Relaxed surfaces of Mg6Se5S (C2/m)

Miller indices refer to the conventional cell with roughly a = 6.7 Å, b = 11.6 Å, c = 6.7 Å, beta = 109.5°. A slab's termination, or an adsorbate's site, needn't be the most stable one. Unless it was free, the lattice is the bulk crystal's, which may come from another functional.

A (131) slab (24 Mg, 4 S and 20 Se atoms), relaxed in r2SCAN:
48
Lattice="8.5697 0 0 -3.423 10.2827 0 0 0 22.5655" pbc="T T F"
Se 2.584 0.836 7.087
Se 7.706 2.563 7.085
Se 4.291 4.294 7.086
Se 0.844 6.011 7.075
Se 2.589 9.414 7.082
S 5.996 7.707 7.242
Mg 1.688 3.435 7.346
Mg 5.161 1.706 7.403
Mg -1.721 5.204 7.358
Mg 3.49 6.88 7.375
Mg -0.066 8.527 7.36
Mg 5.166 10.217 7.359
Mg 2.632 0.877 9.825
Mg 7.655 2.541 9.799
Mg 4.303 4.226 9.822
Mg 5.988 7.711 9.82
Mg 2.566 9.477 9.808
S 5.14 1.711 9.927
Mg 0.87 5.994 9.856
Se 0.001 0.007 9.97
Se 1.717 3.426 9.964
Se -1.702 5.13 9.981
Se 3.419 6.844 9.984
Se 0.012 8.565 9.978
Se 2.585 0.86 12.582
Se 7.706 2.574 12.584
Se 4.287 4.278 12.601
S 0.864 5.993 12.638
Se 6.003 7.697 12.596
Se 2.57 9.422 12.587
Mg 5.135 1.71 12.71
Mg 1.701 3.478 12.744
Mg 3.372 6.827 12.741
Mg -3.407 10.276 12.746
Mg -1.651 5.164 12.766
Mg 0.015 8.51 12.757
Mg 2.514 0.825 15.19
Mg 7.725 2.5 15.208
Mg 4.317 4.269 15.22
Mg 0.843 5.998 15.163
Mg -2.585 7.77 15.207
Mg 2.647 9.46 15.205
S -3.415 10.28 15.323
Se 5.16 1.693 15.491
Se 1.713 3.41 15.48
Se -1.702 5.141 15.481
Se 3.42 6.868 15.478
Se -0.008 8.573 15.483

A (10-1) slab (24 Mg, 4 S and 20 Se atoms), relaxed in r2SCAN:
48
Lattice="7.6662 0 0 0 11.4988 0 0 0 22.5686" pbc="T T F"
Se 1.906 1.932 7.093
Se 5.755 1.929 7.09
Se 5.742 5.749 7.072
Se 1.906 9.567 7.093
Se 5.755 9.57 7.09
S 1.915 5.749 7.236
Mg 3.856 0 7.333
Mg 7.64 0 7.404
Mg 0.037 3.887 7.362
Mg 3.791 3.873 7.376
Mg 0.037 7.612 7.362
Mg 3.791 7.626 7.376
Mg 1.872 1.876 9.827
Mg 5.786 1.879 9.802
Mg 1.93 5.749 9.815
Mg 1.872 9.623 9.827
Mg 5.786 9.62 9.802
S 7.665 0 9.931
Mg 5.731 5.749 9.876
Se 3.828 0 9.954
Se 3.838 3.827 9.985
Se 7.655 3.838 9.982
Se 3.838 7.672 9.985
Se 7.655 7.661 9.982
Se 1.905 1.922 12.584
Se 5.754 1.912 12.586
Se 1.915 5.749 12.615
S 5.745 5.749 12.638
Se 1.905 9.577 12.584
Se 5.754 9.587 12.586
Mg 0.013 0 12.692
Mg 3.872 3.873 12.742
Mg 3.872 7.626 12.742
Mg 3.813 0 12.753
Mg 7.624 3.871 12.767
Mg 7.624 7.628 12.767
Mg 1.953 1.876 15.192
Mg 5.706 1.862 15.207
Mg 1.888 5.749 15.236
Mg 5.769 5.749 15.165
Mg 1.953 9.623 15.192
Mg 5.706 9.637 15.207
S 3.829 0 15.332
Se 0.001 0 15.496
Se 3.837 3.817 15.476
Se 7.655 3.82 15.478
Se 3.837 7.682 15.476
Se 7.655 7.678 15.478
